Relaxed structures from a DFT study of F on O's site in amorphous In-Ga oxide (In:Ga = 2:1)

They can include metastable forms and reference structures, such as a clean host or a free molecule. Learned potentials proposed many of the starting structures, and made any amorphous part.

A periodic cell (FGa24In48O107, charge +1), relaxed in r2SCAN:
180
Lattice="13.1454 0 0 0 13.1454 0 0 0 13.1454" pbc="T T T"
Ga 4.772 2.761 0
In 7.576 0.912 0.108
Ga 10.759 2.596 0.251
O 11.832 5.954 0.345
O 4.704 6.612 0.427
O 9.584 8.205 0.528
O 3.365 11.746 0.502
O 11.266 10.73 0.628
In 12.128 12.683 0.634
O 8.918 12.599 0.658
O 7.117 5.442 0.815
O 2.331 8.691 0.806
O 5.905 12.85 0.778
O 3.763 1.304 0.935
O 6.363 2.452 0.944
O 1.493 5.698 0.934
O 7.149 9.832 0.922
In 9.184 10.552 0.923
O 0.657 0.921 1.03
In 7.615 7.567 1.06
O 9.071 2.151 1.181
O 3.847 3.985 1.254
In 13.042 4.481 1.452
Ga 12.562 9.778 1.695
In 5.436 11.055 1.666
O 0.983 10.935 1.759
In 7.905 3.815 1.916
In 10.802 6.877 1.86
In 2.342 13.023 1.881
O 11.463 3.053 2.017
O 12.787 7.939 2.049
In 5.282 5.649 2.253
O 4.431 9.434 2.425
In 9.202 0.387 2.533
In 5.339 1.166 2.46
O 11.461 0.006 2.583
O 9.316 5.37 2.592
Ga 2.936 3.707 2.823
O 6.653 7.254 2.831
In 2.394 9.587 2.791
In 12.895 1.653 2.918
O 1.138 3.364 2.947
O 9.303 11.299 2.968
O 4.103 12.553 3.123
O 6.272 4.059 3.191
O 12.191 5.568 3.183
O 9.91 8.018 3.339
O 7.185 0.829 3.356
O 11.885 10.141 3.436
O 3.717 5.172 3.677
Ga 0.284 6.921 3.692
O 6.266 11.07 3.724
O 1.415 0.476 3.752
O 3.969 2.36 3.759
F 8.93 2.906 3.805
In 10.652 4.166 3.813
O 1.869 7.939 3.912
Ga 10.996 11.725 3.936
In 5.665 8.777 4.063
In 8.488 6.795 4.329
O 1.579 10.67 4.533
O 9.647 0.258 4.609
O 12.012 2.623 4.632
Ga 10.898 8.919 4.64
In 8.134 10.774 4.637
Ga 4.694 11.616 4.638
O 1.274 5.696 4.83
O 7.608 8.715 4.93
Ga 0.834 12.264 4.944
In 5.221 3.857 4.977
O 4.715 7.229 5.019
Ga 2.975 6.515 5.1
O 12.435 7.81 5.104
In 7.956 1.464 5.184
O 4.282 9.96 5.25
O 12.189 12.496 5.243
In 3.06 1.284 5.348
In 0.397 3.93 5.361
O 9.824 5.279 5.435
O 7.113 5.718 5.442
O 10.197 10.575 5.359
In 1.032 9.052 5.756
In 11.117 1.085 5.959
O 6.834 3.013 6.048
O 4.25 12.74 6.022
O 9.901 7.999 6.095
O 1.824 2.788 6.317
O 4.116 5.222 6.337
O 1.654 13.071 6.425
Ga 5.722 6.409 6.454
In 11.302 6.516 6.518
O 4.439 2.361 6.59
O 9.509 2.403 6.626
O 2.441 7.729 6.573
O 7.452 10.768 6.603
In 8.235 4.414 6.804
O 12.304 4.747 6.817
O 7.281 0.549 6.974
O 12.625 9.922 7.026
In 8.243 8.881 7.149
In 3.991 9.087 7.128
O 5.941 8.098 7.274
In 10.9 11.084 7.307
O 12.33 1.889 7.444
Ga 3.08 12.052 7.42
O 2.128 10.404 7.478
O 10.233 13.03 7.582
Ga 6.003 2.032 7.693
In 3.22 3.91 7.668
O 6.51 5.346 7.886
In 6.426 11.973 7.869
Ga 8.891 1.197 8.029
In 1.02 1.341 7.99
In 11.289 3.525 8.225
O 4.559 11.074 8.169
O 9.508 4.687 8.514
Ga 0.62 10.028 8.501
O 9.521 10.109 8.5
O 11.215 6.907 8.595
O 7.59 2.474 8.672
O 2.556 0.048 8.839
O 8.21 7.555 8.81
O 5.421 0.638 8.972
O 4.826 3.264 9
O 2.146 5.351 8.969
O 2.094 2.741 9.097
O 3.918 8.513 9.194
Ga 9.526 6.391 9.252
In 6.143 7.747 9.332
O 0.664 8.374 9.31
O 10.098 1.973 9.414
Ga 5.902 4.664 9.473
O 7.719 12.275 9.539
O 12.939 11.245 9.553
In 2.413 7.238 9.72
O 12.456 3.996 9.9
O 6.383 9.724 9.914
In 3.734 1.652 10.037
Ga 1.137 4.185 9.987
Ga 12.249 7.581 9.954
Ga 9.019 11.017 10.018
In 4.335 10.396 10.242
O 0.094 1.055 10.282
O 5.181 6.218 10.277
Ga 6.445 0.226 10.51
In 11.214 0.628 10.495
In 8.594 3.057 10.506
In 1.337 12.443 10.469
O 7.283 4.591 10.682
O 10.506 11.878 10.735
O 11.086 8.719 10.867
O 2.381 10.67 10.858
O 9.874 6.377 11.061
O 13.083 6.405 11.106
O 7.813 1.223 11.277
O 5.342 12.034 11.326
In 11.962 10.49 11.451
O 2.564 0.664 11.616
O 1.857 3.7 11.622
In 11.528 4.973 11.616
O 8.803 9.97 11.618
O 5.084 1.451 11.704
Ga 9.484 8.092 11.747
O 2.594 7.064 11.814
O 9.957 3.601 12.036
O 4.72 4.175 11.964
In 6.726 9.682 11.958
In 6.221 5.712 12.107
O 7.413 7.617 12.062
In 0.832 1.921 12.199
O 4.676 9.402 12.228
O 0.211 11.933 12.247
O 11.268 0.991 12.584
Ga 4.291 13.086 12.637
In 2.996 5.118 12.725
O 12.556 3.362 12.83
O 0.015 9.252 12.772
In 1.797 10.478 12.874
Ga 3.751 8.055 12.997
In 0.544 7.272 13.064

A periodic cell (FGa24In48O107, charge +1), relaxed in HSE06:
180
Lattice="13.1454 0 0 0 13.1454 0 0 0 13.1454" pbc="T T T"
Ga 4.766 2.762 0.011
In 7.553 0.915 0.128
Ga 10.75 2.597 0.258
O 11.822 5.943 0.342
O 4.691 6.602 0.431
O 9.588 8.188 0.535
O 3.338 11.764 0.51
O 11.25 10.741 0.631
In 12.131 12.687 0.639
O 8.878 12.608 0.693
O 7.104 5.429 0.821
O 2.343 8.698 0.792
O 5.89 12.837 0.785
O 1.472 5.701 0.897
O 7.166 9.832 0.917
In 9.177 10.573 0.944
O 0.655 0.917 1.024
O 3.761 1.301 0.952
O 6.346 2.441 0.968
In 7.637 7.537 1.068
O 9.052 2.166 1.187
O 3.832 3.979 1.248
In 13.042 4.479 1.44
Ga 12.551 9.774 1.684
In 5.459 11.046 1.675
O 0.974 10.908 1.766
In 7.887 3.818 1.934
In 10.806 6.867 1.859
In 2.348 13.041 1.884
O 11.464 3.055 2.015
O 12.769 7.937 2.047
In 5.271 5.663 2.258
In 9.199 0.404 2.541
In 5.334 1.143 2.466
O 4.42 9.477 2.467
O 11.459 0.016 2.574
O 9.313 5.373 2.584
Ga 2.936 3.7 2.819
O 6.644 7.268 2.815
In 2.379 9.578 2.777
In 12.899 1.662 2.911
O 1.141 3.357 2.901
O 9.296 11.31 2.983
O 4.102 12.565 3.137
O 6.266 4.094 3.206
O 12.191 5.568 3.167
O 9.915 8.003 3.34
O 7.183 0.852 3.365
O 11.866 10.144 3.424
O 1.409 0.473 3.737
O 3.705 5.17 3.661
Ga 0.272 6.921 3.692
O 6.271 11.078 3.728
O 3.97 2.359 3.769
F 8.932 2.928 3.815
In 10.659 4.175 3.797
O 1.854 7.937 3.896
Ga 10.996 11.734 3.926
In 5.658 8.77 4.075
In 8.496 6.801 4.326
O 1.576 10.668 4.535
O 9.656 0.295 4.599
O 12.033 2.643 4.627
Ga 10.898 8.923 4.627
In 8.129 10.758 4.636
Ga 4.689 11.606 4.635
O 1.267 5.689 4.823
O 7.604 8.715 4.924
Ga 0.839 12.271 4.938
In 5.218 3.839 4.975
O 4.718 7.203 4.989
Ga 2.97 6.518 5.077
O 12.434 7.815 5.107
In 7.962 1.468 5.189
O 12.193 12.514 5.221
O 4.32 9.959 5.282
In 3.076 1.285 5.357
In 0.397 3.938 5.393
O 9.841 5.288 5.414
O 10.196 10.581 5.351
O 7.143 5.745 5.454
In 1.025 9.058 5.747
In 11.13 1.098 5.951
O 6.847 3.018 6.047
O 4.238 12.732 6.019
O 9.905 8.007 6.086
O 1.839 2.798 6.317
O 4.126 5.204 6.322
Ga 5.719 6.399 6.44
O 1.661 13.087 6.413
In 11.293 6.517 6.511
O 2.443 7.748 6.539
O 4.455 2.359 6.59
O 9.52 2.405 6.622
O 7.465 10.759 6.606
In 8.243 4.429 6.782
O 12.297 4.757 6.823
O 7.286 0.548 6.975
O 12.635 9.96 7.023
In 8.264 8.883 7.14
In 3.977 9.094 7.143
O 5.901 8.079 7.268
In 10.888 11.088 7.287
O 12.341 1.902 7.443
Ga 3.089 12.056 7.431
O 2.136 10.414 7.487
O 10.241 13.035 7.555
Ga 6.018 2.029 7.7
In 3.244 3.907 7.671
O 6.514 5.328 7.872
In 6.439 11.969 7.864
Ga 8.913 1.211 8.015
In 1.033 1.35 7.972
In 11.296 3.53 8.232
O 4.572 11.084 8.188
O 9.528 4.713 8.463
Ga 0.624 10.032 8.499
O 9.528 10.12 8.49
O 11.21 6.937 8.577
O 7.605 2.454 8.682
O 2.535 0.051 8.837
O 8.2 7.55 8.774
O 5.424 0.646 8.976
O 4.833 3.265 9.002
O 2.163 5.349 8.973
O 2.107 2.736 9.089
Ga 9.529 6.402 9.231
O 3.896 8.512 9.199
In 6.136 7.743 9.306
O 0.66 8.368 9.291
O 10.105 1.965 9.425
Ga 5.929 4.656 9.466
O 12.972 11.229 9.585
O 7.694 12.233 9.555
In 2.397 7.237 9.72
O 12.467 4.017 9.891
Ga 12.242 7.588 9.946
O 6.362 9.687 9.945
In 3.742 1.647 10.038
Ga 1.15 4.176 9.979
Ga 9.026 11.005 10.021
O 0.081 1.05 10.322
O 5.232 6.213 10.276
In 4.34 10.388 10.262
Ga 6.434 0.201 10.511
In 11.21 0.633 10.531
In 8.582 3.012 10.528
In 1.34 12.448 10.486
O 7.284 4.548 10.697
O 10.514 11.876 10.723
O 11.102 8.732 10.873
O 2.399 10.691 10.889
O 9.891 6.391 11.034
O 13.06 6.423 11.111
O 7.786 1.198 11.299
O 5.3 12.053 11.319
In 11.972 10.497 11.453
O 2.558 0.68 11.609
O 1.85 3.705 11.62
In 11.532 4.968 11.615
O 8.799 9.942 11.602
O 5.062 1.46 11.72
O 2.598 7.053 11.8
Ga 9.513 8.089 11.761
O 9.971 3.588 12.018
O 4.716 4.181 11.981
In 6.74 9.609 11.968
In 6.226 5.69 12.111
O 7.427 7.58 12.093
In 0.842 1.929 12.203
O 4.693 9.39 12.242
O 0.204 11.927 12.26
O 11.227 0.976 12.61
Ga 4.276 13.088 12.642
In 2.993 5.116 12.726
O 12.553 3.349 12.831
O 0.01 9.252 12.787
In 1.791 10.483 12.887
Ga 3.747 8.041 12.98
In 0.527 7.272 13.056

A periodic cell (FGa24In48O107, charge -1), relaxed in r2SCAN:
180
Lattice="13.1454 0 0 0 13.1454 0 0 0 13.1454" pbc="T T T"
Ga 4.697 2.751 0.131
Ga 10.747 2.6 0.222
In 7.585 0.854 0.282
O 11.735 6.005 0.306
O 9.491 8.245 0.533
O 3.335 11.694 0.457
O 7.508 5.477 0.585
O 5.143 6.835 0.636
O 9.08 12.552 0.606
In 12.139 12.636 0.611
O 11.365 10.632 0.691
O 5.914 12.755 0.732
O 2.374 8.672 0.82
O 1.375 5.703 0.908
O 7.129 9.856 0.892
In 9.218 10.5 0.933
O 0.643 0.91 1.012
O 3.817 1.155 1.03
In 7.397 7.592 0.963
O 9.077 2.182 1.129
O 6.3 2.506 1.121
O 3.381 3.72 1.122
In 12.896 4.534 1.446
O 0.98 10.886 1.734
In 5.412 10.983 1.658
In 7.92 3.888 1.8
In 10.695 6.919 1.829
Ga 12.55 9.838 1.933
In 2.313 12.969 1.863
O 11.389 3.022 2.023
O 12.732 8.001 1.974
O 4.49 9.334 2.446
In 9.424 0.367 2.482
In 5.385 0.945 2.487
O 9.304 5.365 2.647
O 11.549 13.097 2.615
Ga 2.678 3.984 2.781
In 2.454 9.599 2.781
O 7.444 0.603 2.928
In 12.901 1.675 2.905
In 5.388 5.773 2.877
O 6.89 7.337 2.919
O 0.898 3.492 2.982
O 9.404 11.249 3.005
O 4.022 12.313 3.078
O 3.304 5.644 3.237
O 12.081 5.643 3.151
O 9.988 8.086 3.386
O 1.388 0.467 3.695
Ga 0.221 6.912 3.694
O 11.986 10.167 3.655
F 8.677 2.983 3.8
In 10.59 4.123 3.822
O 6.284 11.074 3.759
O 3.487 2.812 3.926
O 1.756 8 3.871
In 5.766 8.813 4.133
Ga 11.006 11.722 4.056
In 8.582 6.859 4.371
O 5.492 1.375 4.475
O 1.634 10.71 4.525
O 9.589 0.289 4.643
O 11.955 2.601 4.638
O 4.822 7.071 4.745
In 8.166 10.848 4.677
Ga 4.68 11.581 4.666
Ga 10.919 8.921 4.763
In 5.248 3.566 4.898
O 1.195 5.719 4.851
Ga 2.944 6.539 4.943
Ga 0.855 12.3 4.928
In 7.599 1.275 4.951
O 7.691 8.777 5.022
O 12.444 7.793 5.149
In 3.231 1.3 5.33
In 0.41 3.893 5.332
O 4.317 9.899 5.267
O 12.206 12.521 5.31
O 9.889 5.283 5.443
O 7.197 5.736 5.415
O 10.197 10.588 5.47
In 1.044 9.073 5.714
In 11.059 1.109 5.976
O 6.92 2.994 6.072
O 4.251 12.665 6.072
O 4.09 5.166 6.154
O 9.944 7.965 6.154
O 1.823 2.78 6.339
Ga 5.697 6.295 6.367
O 2.515 7.736 6.428
O 1.713 13.09 6.378
In 11.368 6.468 6.557
O 7.425 10.794 6.643
O 4.433 2.363 6.742
O 9.642 2.527 6.778
In 8.283 4.412 6.764
O 12.348 4.689 6.843
O 7.295 0.555 6.962
O 12.647 9.9 7.022
O 5.81 7.976 7.216
In 8.324 8.946 7.169
In 3.969 9.082 7.169
In 10.996 11.143 7.397
Ga 3.066 12.049 7.434
O 12.313 1.793 7.506
O 2.133 10.387 7.458
In 3.237 3.953 7.646
O 10.195 13.038 7.594
Ga 6.026 2.032 7.717
O 6.474 5.282 7.829
In 1.073 1.378 7.884
In 6.408 12.003 7.915
Ga 8.881 1.236 7.997
In 11.227 3.469 8.188
O 4.547 11.069 8.194
O 9.506 4.748 8.484
Ga 0.65 9.997 8.503
O 9.565 10.152 8.53
O 11.243 6.943 8.614
O 7.569 2.435 8.732
O 2.538 0.064 8.829
O 8.194 7.571 8.759
O 5.424 0.655 9.026
O 2.146 5.374 8.972
O 2.085 2.755 9.068
O 4.781 3.312 9.087
Ga 9.536 6.427 9.231
O 3.882 8.499 9.229
In 6.131 7.743 9.291
O 0.69 8.34 9.289
O 10.05 1.958 9.47
Ga 5.921 4.676 9.459
O 12.922 11.259 9.473
O 7.715 12.302 9.586
O 12.408 4.002 9.862
Ga 1.09 4.173 9.915
In 2.421 7.21 9.853
O 6.365 9.731 9.858
Ga 12.27 7.596 9.999
Ga 9.037 11.066 10.04
In 3.714 1.7 10.072
In 4.324 10.389 10.244
O 0.09 1.081 10.344
O 5.204 6.218 10.278
In 11.222 0.658 10.509
In 1.318 12.48 10.451
Ga 6.446 0.251 10.568
In 8.547 3.012 10.573
O 7.278 4.58 10.679
O 10.55 11.893 10.732
O 2.373 10.713 10.778
O 11.038 8.711 10.869
O 9.865 6.384 11.04
O 13.132 6.385 11.102
O 5.341 12.033 11.324
O 7.758 1.224 11.43
In 11.993 10.467 11.388
O 1.813 3.672 11.544
O 2.558 0.667 11.633
In 11.509 4.989 11.577
O 8.799 10.032 11.624
Ga 9.415 8.089 11.746
O 5.035 1.487 11.783
O 2.763 6.997 11.919
O 7.423 7.691 11.929
In 6.719 9.758 11.91
O 9.968 3.599 12.004
O 4.726 4.223 12.133
In 6.221 5.7 12.13
In 0.811 1.933 12.223
O 4.673 9.408 12.242
O 0.213 11.903 12.226
O 0.223 9.16 12.308
O 11.301 0.99 12.605
Ga 4.277 13.065 12.64
In 2.873 5.033 12.723
O 12.527 3.391 12.833
In 1.822 10.414 12.806
In 0.508 7.31 13.097
Ga 3.886 8.012 13.141

A periodic cell (FGa24In48O107, charge -1), relaxed in HSE06:
180
Lattice="13.1454 0 0 0 13.1454 0 0 0 13.1454" pbc="T T T"
Ga 4.691 2.762 0.15
Ga 10.747 2.594 0.227
In 7.562 0.853 0.288
O 11.716 5.987 0.307
O 9.479 8.239 0.548
O 3.307 11.722 0.464
O 7.484 5.463 0.604
O 5.181 6.891 0.572
O 9.019 12.537 0.628
In 12.158 12.635 0.617
O 11.345 10.651 0.701
O 5.904 12.747 0.743
O 2.404 8.681 0.788
O 1.351 5.718 0.874
O 7.125 9.843 0.892
In 9.206 10.497 0.936
O 0.646 0.914 1.001
In 7.366 7.573 0.971
O 3.828 1.158 1.054
O 9.068 2.174 1.122
O 6.297 2.51 1.139
O 3.331 3.698 1.112
In 12.898 4.534 1.438
O 0.969 10.854 1.732
In 5.435 10.985 1.679
In 7.942 3.878 1.782
In 10.685 6.908 1.826
Ga 12.531 9.831 1.916
In 2.327 12.992 1.865
O 11.388 3.029 2.02
O 12.707 7.996 1.96
In 9.412 0.352 2.475
In 5.391 0.94 2.497
O 4.476 9.389 2.501
O 9.307 5.359 2.636
O 11.535 13.106 2.6
In 2.432 9.577 2.749
Ga 2.686 3.969 2.79
O 7.443 0.604 2.938
In 12.896 1.684 2.891
O 6.87 7.333 2.928
O 0.897 3.493 2.965
In 5.414 5.747 3.001
O 9.395 11.248 3.016
O 12.081 5.642 3.137
O 4.035 12.34 3.096
O 3.311 5.631 3.244
O 9.986 8.063 3.391
O 11.969 10.163 3.639
O 1.353 0.45 3.654
Ga 0.209 6.906 3.697
F 8.677 3 3.783
In 10.597 4.133 3.809
O 6.29 11.071 3.773
O 3.482 2.8 3.948
O 1.735 7.998 3.853
Ga 11.007 11.726 4.044
In 5.752 8.809 4.156
In 8.576 6.862 4.37
O 5.508 1.389 4.475
O 1.631 10.704 4.517
O 9.599 0.325 4.631
O 11.968 2.618 4.628
Ga 10.92 8.919 4.748
In 8.165 10.818 4.675
Ga 4.676 11.572 4.666
O 1.187 5.712 4.845
O 4.812 7.067 4.756
In 7.61 1.272 4.948
In 5.263 3.545 4.904
Ga 2.93 6.534 4.941
Ga 0.863 12.303 4.91
O 7.68 8.769 5.031
O 12.441 7.795 5.151
In 0.414 3.893 5.346
O 4.357 9.906 5.316
O 12.211 12.529 5.288
In 3.27 1.304 5.353
O 9.889 5.29 5.421
O 7.204 5.757 5.428
O 10.198 10.587 5.46
In 1.032 9.082 5.695
In 11.077 1.119 5.963
O 6.951 2.985 6.065
O 9.952 7.971 6.144
O 4.264 12.663 6.076
O 4.09 5.164 6.171
O 1.842 2.802 6.346
O 1.74 13.112 6.341
Ga 5.692 6.275 6.386
O 2.494 7.756 6.403
In 11.356 6.463 6.551
In 8.295 4.417 6.746
O 7.461 10.787 6.651
O 4.463 2.374 6.752
O 9.672 2.532 6.787
O 12.334 4.693 6.829
O 7.304 0.547 6.96
O 12.659 9.938 7.015
O 5.754 7.944 7.231
In 8.369 8.955 7.171
In 3.945 9.075 7.184
In 10.987 11.149 7.372
Ga 3.08 12.052 7.438
O 12.338 1.804 7.489
O 2.14 10.4 7.464
O 10.21 13.043 7.562
Ga 6.055 2.015 7.712
In 3.254 3.954 7.661
O 6.492 5.245 7.821
In 1.095 1.388 7.852
In 6.422 11.991 7.903
Ga 8.907 1.241 7.984
In 11.235 3.466 8.184
O 4.561 11.08 8.208
O 9.53 4.773 8.436
Ga 0.653 10.005 8.498
O 9.586 10.165 8.53
O 11.235 6.974 8.593
O 7.588 2.415 8.734
O 8.188 7.571 8.729
O 2.513 0.064 8.815
O 5.428 0.669 9.027
O 2.143 5.374 8.975
O 2.09 2.746 9.067
O 4.769 3.329 9.107
Ga 9.539 6.437 9.213
O 3.853 8.505 9.236
In 6.128 7.751 9.275
O 0.674 8.349 9.291
O 10.059 1.94 9.48
Ga 5.95 4.664 9.457
O 12.952 11.254 9.497
O 7.7 12.267 9.588
O 12.409 4.021 9.849
In 2.393 7.215 9.841
Ga 1.092 4.161 9.905
O 6.349 9.711 9.878
Ga 12.248 7.604 9.993
Ga 9.046 11.059 10.048
In 3.729 1.707 10.079
O 5.265 6.217 10.27
In 4.325 10.397 10.253
O 0.073 1.077 10.401
In 1.321 12.494 10.461
Ga 6.442 0.226 10.558
In 11.217 0.661 10.556
In 8.544 2.967 10.589
O 7.275 4.526 10.702
O 10.56 11.891 10.724
O 2.387 10.742 10.803
O 11.038 8.724 10.881
O 9.886 6.393 11.015
O 13.095 6.402 11.107
O 5.303 12.066 11.314
O 7.734 1.201 11.439
In 12.009 10.473 11.376
O 1.799 3.687 11.542
O 2.56 0.687 11.62
In 11.506 4.979 11.576
O 8.79 10.025 11.622
O 5.014 1.513 11.809
Ga 9.426 8.082 11.765
O 2.772 6.981 11.886
O 7.459 7.67 11.941
In 6.729 9.698 11.914
O 9.977 3.58 11.993
In 6.229 5.689 12.13
In 0.831 1.945 12.23
O 4.719 4.25 12.177
O 4.683 9.431 12.226
O 0.208 11.899 12.232
O 0.213 9.171 12.335
O 11.253 0.963 12.64
Ga 4.27 13.077 12.646
In 2.858 5.035 12.725
O 12.524 3.378 12.836
In 1.818 10.422 12.811
In 0.467 7.312 13.086
Ga 3.89 8.013 13.077
